Relaxed structures: Fm-3m Ir(111) on R-3m BaTiF6(11-20)

9 cells of Ir(111) on 2 of BaTiF6(11-20), with [1-21] along [1-10-1]; the film is strained by +4.3% and +1.9% in the plane and −1.4% along its normal. The learned potential PET-MAD placed the film on the substrate, for up to three pairs of terminations. DFT then relaxed up to 6 Å on each side of the interface, with the rest of the substrate held and the rest of the film rigid, and the same atoms of each slab alone.

The interface (Ba10F60Ir54Ti10), relaxed in r2SCAN+rVV10:
134
Lattice="4.8692 0 0 2.1822 12.5015 0 0 0 44.8" pbc="T T F"
F 0.609 2.34 7.191
F 2.914 3.907 7.184
F 4.134 8.591 7.191
F 6.44 10.158 7.184
F 2.629 1.442 8.39
Ti 1.765 3.125 8.378
F 0.899 4.808 8.396
F 6.155 7.693 8.39
Ti 5.291 9.376 8.378
F 4.425 11.058 8.396
Ba 0.002 0.001 8.594
Ba 3.528 6.252 8.594
F 0.617 2.492 9.759
F 2.919 3.761 9.753
F 4.143 8.743 9.759
F 6.445 10.012 9.753
F 3.629 0.617 10.897
F 4.763 5.633 10.899
F 2.286 6.868 10.897
F 3.419 11.883 10.899
Ti 2.435 0 12.187
F 1.689 1.719 12.187
Ba 4.197 3.125 12.187
F 1.836 4.532 12.187
Ti 1.091 6.251 12.187
F 5.215 7.97 12.187
Ba 2.854 9.376 12.187
F 5.362 10.783 12.187
F 3.641 0.618 13.48
F 4.754 5.633 13.48
F 2.297 6.869 13.48
F 3.411 11.883 13.48
F 0.557 2.507 14.566
F 2.969 3.744 14.566
F 4.082 8.758 14.566
F 6.495 9.994 14.566
Ba 0 0 15.86
F 2.508 1.406 15.86
Ti 1.763 3.125 15.86
F 1.017 4.844 15.86
Ba 3.526 6.251 15.86
F 6.034 7.657 15.86
Ti 5.289 9.376 15.86
F 4.543 11.095 15.86
F 0.557 2.507 17.153
F 2.969 3.744 17.153
F 4.082 8.758 17.153
F 6.495 9.994 17.153
F 3.641 0.618 18.239
F 4.754 5.633 18.239
F 2.297 6.869 18.239
F 3.411 11.883 18.239
Ti 2.434 0.003 19.529
F 1.692 1.712 19.493
Ba 4.185 3.127 19.54
Ti 5.959 6.254 19.526
F 5.226 7.974 19.545
Ba 2.864 9.38 19.54
F 5.358 10.794 19.497
F 1.823 4.534 19.55
F 4.734 5.655 20.8
F 2.311 6.858 20.803
F 3.608 0.623 20.852
F 3.44 11.89 20.851
F 0.62 2.44 21.835
F 6.438 10.083 21.84
F 2.981 3.727 21.977
F 4.073 8.794 21.977
F 0.916 4.869 23.097
F 6.14 7.664 23.105
Ti 1.673 3.158 23.201
Ba 3.527 6.262 23.19
Ti 5.376 9.373 23.201
Ba 4.867 0.016 23.26
F 2.47 1.464 23.425
F 4.577 11.065 23.418
F 5.187 2.6 24.362
F 1.856 9.937 24.37
F 2.727 3.947 24.542
F 4.322 8.588 24.545
Ir 4.86 0.044 26.844
Ir 2.413 1.386 26.846
Ir 4.816 2.792 26.822
Ir 2.347 4.221 26.817
Ir 4.76 5.612 26.836
Ir 2.279 6.96 26.835
Ir 4.669 8.371 26.818
Ir 2.211 9.786 26.821
Ir 4.622 11.185 26.846
Ir 1.558 2.802 28.947
Ir 3.969 4.176 28.942
Ir 1.514 5.554 28.948
Ir 3.903 6.975 28.948
Ir 6.286 8.366 28.933
Ir 3.824 9.748 28.942
Ir 1.605 0.025 28.975
Ir 4.012 1.427 28.965
Ir 6.242 11.13 28.966
Ir 3.232 0.012 31.127
Ir 0.768 1.398 31.124
Ir 3.173 2.793 31.125
Ir 5.582 4.189 31.12
Ir 3.118 5.569 31.118
Ir 5.524 6.961 31.117
Ir 3.059 8.34 31.119
Ir 5.462 9.733 31.12
Ir 3.003 11.126 31.122
Ir 4.838 0.012 33.315
Ir 2.375 1.401 33.315
Ir 4.782 2.79 33.315
Ir 2.319 4.179 33.315
Ir 4.726 5.568 33.315
Ir 2.263 6.957 33.315
Ir 4.669 8.346 33.315
Ir 2.207 9.735 33.315
Ir 4.613 11.124 33.315
Ir 1.589 0.004 35.491
Ir 3.996 1.393 35.491
Ir 1.533 2.782 35.491
Ir 3.939 4.171 35.491
Ir 1.477 5.56 35.491
Ir 3.883 6.949 35.491
Ir 6.29 8.338 35.491
Ir 3.827 9.727 35.491
Ir 6.234 11.116 35.491
Ir 0.742 1.381 37.605
Ir 3.148 2.77 37.605
Ir 5.555 4.159 37.605
Ir 3.092 5.548 37.605
Ir 5.499 6.937 37.605
Ir 3.036 8.326 37.605
Ir 5.442 9.715 37.605
Ir 2.98 11.104 37.605
Ir 5.386 12.493 37.605

The strained slab of Fm-3m Ir(111) alone (Ir54), relaxed in r2SCAN+rVV10:
54
Lattice="4.8692 0 0 2.1822 12.5015 0 0 0 24" pbc="T T F"
Ir 4.866 0.044 6.625
Ir 2.4 1.435 6.625
Ir 4.808 2.824 6.625
Ir 2.347 4.211 6.625
Ir 4.75 5.602 6.625
Ir 2.289 6.991 6.625
Ir 4.697 8.378 6.625
Ir 2.232 9.769 6.625
Ir 4.639 11.158 6.625
Ir 1.61 0.03 8.745
Ir 4.016 1.419 8.745
Ir 1.553 2.808 8.745
Ir 3.96 4.197 8.745
Ir 1.497 5.586 8.745
Ir 3.904 6.975 8.745
Ir 6.311 8.364 8.745
Ir 3.848 9.753 8.745
Ir 6.254 11.143 8.745
Ir 3.234 0.016 10.914
Ir 0.771 1.405 10.914
Ir 3.178 2.794 10.914
Ir 5.585 4.183 10.914
Ir 3.122 5.572 10.914
Ir 5.529 6.961 10.914
Ir 3.066 8.35 10.914
Ir 5.473 9.739 10.914
Ir 3.01 11.128 10.914
Ir 4.846 0.02 13.106
Ir 2.383 1.409 13.106
Ir 4.79 2.798 13.106
Ir 2.327 4.187 13.106
Ir 4.734 5.576 13.106
Ir 2.271 6.965 13.106
Ir 4.677 8.354 13.106
Ir 2.215 9.743 13.106
Ir 4.621 11.132 13.106
Ir 1.597 0.011 15.281
Ir 4.004 1.4 15.281
Ir 1.541 2.789 15.281
Ir 3.947 4.178 15.281
Ir 1.485 5.567 15.281
Ir 3.891 6.957 15.281
Ir 6.298 8.346 15.281
Ir 3.835 9.735 15.281
Ir 6.242 11.124 15.281
Ir 3.212 0 17.396
Ir 0.75 1.389 17.396
Ir 3.156 2.778 17.396
Ir 5.563 4.167 17.396
Ir 3.1 5.556 17.396
Ir 5.507 6.945 17.396
Ir 3.044 8.334 17.396
Ir 5.451 9.723 17.396
Ir 2.988 11.112 17.396
